Relaxed crystal structures

DyPtAs (P63/mmc), relaxed in r2SCAN:
{"group": "P6_3/mmc", "cell": {"a": 4.266, "c": 15.238}, "sites": [["Dy", "2a", 0, 0, 0], ["Dy", "2b", 0, 0, 0.25], ["Pt", "4f", "1/3", "2/3", 0.1352], ["As", "4f", "1/3", "2/3", 0.6166]]}

ZrRhAs (Pnma), relaxed in r2SCAN:
{"group": "Pnma", "cell": {"a": 6.651, "b": 3.926, "c": 7.584}, "sites": [["Zr", "4c", 0.0278, 0.25, 0.6849], ["Rh", "4c", 0.1415, 0.25, 0.0635], ["As", "4c", 0.2564, 0.25, 0.3793]]}

NbRuAs (Pnma), relaxed in r2SCAN:
{"group": "Pnma", "cell": {"a": 6.467, "b": 3.868, "c": 7.345}, "sites": [["Nb", "4c", 0.0245, 0.25, 0.6763], ["Ru", "4c", 0.1433, 0.25, 0.0617], ["As", "4c", 0.2647, 0.25, 0.3767]]}

BaRh2As2 (I4/mmm), relaxed in r2SCAN:
{"group": "I4/mmm", "cell": {"a": 4.048, "c": 13.046}, "sites": [["Ba", "2a", 0, 0, 0], ["Rh", "4d", 0, 0.5, 0.25], ["As", "4e", 0, 0, 0.3552]]}

NbTc2As (Fm-3m), relaxed in r2SCAN:
{"group": "Fm-3m", "cell": {"a": 6.195}, "sites": [["Nb", "4a", 0, 0, 0], ["As", "4b", 0.5, 0.5, 0.5], ["Tc", "8c", 0.25, 0.25, 0.25]]}

Ta2TcRhAs2 (P21/m), relaxed in r2SCAN:
{"group": "P2_1/m", "cell": {"a": 6.404, "b": 3.889, "c": 7.408, "beta": 88.53}, "sites": [["Ta", "2e", 0.0182, 0.25, 0.684], ["Ta", "2e", 0.5317, 0.25, 0.8343], ["Tc", "2e", 0.1477, 0.25, 0.0605], ["Rh", "2e", 0.6432, 0.25, 0.4369], ["As", "2e", 0.2576, 0.25, 0.3776], ["As", "2e", 0.7635, 0.25, 0.1284]]}

TaTc2As (Fm-3m), relaxed in r2SCAN:
{"group": "Fm-3m", "cell": {"a": 6.199}, "sites": [["Ta", "4a", 0, 0, 0], ["As", "4b", 0.5, 0.5, 0.5], ["Tc", "8c", 0.25, 0.25, 0.25]]}

Zr2OsPdAs2 (P21/m), relaxed in PBEsol:
{"group": "P2_1/m", "cell": {"a": 6.61, "b": 3.96, "c": 7.583, "beta": 88.07}, "sites": [["Zr", "2e", 0.0205, 0.25, 0.69], ["Zr", "2e", 0.5294, 0.25, 0.828], ["Os", "2e", 0.1403, 0.25, 0.0575], ["Pd", "2e", 0.6427, 0.25, 0.437], ["As", "2e", 0.2531, 0.25, 0.3712], ["As", "2e", 0.7618, 0.25, 0.1186]]}

ZrMoRu2As2 (P21/m), relaxed in PBEsol:
{"group": "P2_1/m", "cell": {"a": 6.288, "b": 4, "c": 7.281, "beta": 89.25}, "sites": [["Zr", "2e", 0.0277, 0.25, 0.6914], ["Mo", "2e", 0.5225, 0.25, 0.8285], ["Ru", "2e", 0.1469, 0.25, 0.0619], ["Ru", "2e", 0.6498, 0.25, 0.4446], ["As", "2e", 0.2784, 0.25, 0.3705], ["As", "2e", 0.7477, 0.25, 0.1127]]}

TiMoRu2As2 (P21/m), relaxed in r2SCAN:
{"group": "P2_1/m", "cell": {"a": 6.249, "b": 3.949, "c": 7.211, "beta": 89.62}, "sites": [["Ti", "2e", 0.0252, 0.25, 0.692], ["Mo", "2e", 0.5232, 0.25, 0.8278], ["Ru", "2e", 0.144, 0.25, 0.0657], ["Ru", "2e", 0.6485, 0.25, 0.4431], ["As", "2e", 0.2629, 0.25, 0.3806], ["As", "2e", 0.7552, 0.25, 0.1187]]}

ThRhAs (Pnma), relaxed in PBEsol:
{"group": "Pnma", "cell": {"a": 7.626, "b": 4.316, "c": 7.373}, "sites": [["Th", "4c", -0.0068, 0.25, 0.7345], ["Rh", "4c", 0.2547, 0.25, 0.0775], ["As", "4c", 0.2774, 0.25, 0.4143]]}

ZrMoRu2As2 (Pmn21), relaxed in PBEsol:
{"group": "Pmn2_1", "cell": {"a": 3.915, "b": 6.374, "c": 7.331}, "sites": [["Zr", "2a", 0, 0.7728, 0.685], ["Mo", "2a", 0, 0.2755, 0.8243], ["Ru", "2a", 0, 0.8965, 0.0627], ["Ru", "2a", 0, 0.3933, 0.4422], ["As", "2a", 0, 0.0059, 0.3786], ["As", "2a", 0, 0.5212, 0.1239]]}

ScNbRh2As2 (P21/m), relaxed in PBEsol:
{"group": "P2_1/m", "cell": {"a": 6.472, "b": 3.862, "c": 7.429, "beta": 89.11}, "sites": [["Sc", "2e", 0.0306, 0.25, 0.6847], ["Nb", "2e", 0.5296, 0.25, 0.8228], ["Rh", "2e", 0.1443, 0.25, 0.0608], ["Rh", "2e", 0.642, 0.25, 0.4391], ["As", "2e", 0.2591, 0.25, 0.375], ["As", "2e", 0.7536, 0.25, 0.121]]}

ZrMoRu2As2 (P21/m), relaxed in r2SCAN:
{"group": "P2_1/m", "cell": {"a": 6.316, "b": 4.042, "c": 7.314, "beta": 89.19}, "sites": [["Zr", "2e", 0.0288, 0.25, 0.6948], ["Mo", "2e", 0.5211, 0.25, 0.8303], ["Ru", "2e", 0.1451, 0.25, 0.0656], ["Ru", "2e", 0.6531, 0.25, 0.4465], ["As", "2e", 0.2829, 0.25, 0.3704], ["As", "2e", 0.7462, 0.25, 0.11]]}

Nb2TcRhAs2 (P-4m2), relaxed in r2SCAN:
{"group": "P-4m2", "cell": {"a": 4.211, "c": 5.974}, "sites": [["Tc", "1a", 0, 0, 0], ["Rh", "1c", 0.5, 0.5, 0.5], ["As", "2g", 0, 0.5, 0.2452], ["Nb", "2g", 0, 0.5, 0.7476]]}
